Relaxed crystal structures

Mg2BeN2 (I4/mmm), relaxed in r2SCAN:
{"group": "I4/mmm", "cell": {"a": 3.114, "c": 10.965}, "sites": [["Mg", "4e", 0, 0, 0.3353], ["Be", "2a", 0, 0, 0], ["N", "4e", 0, 0, 0.1391]]}
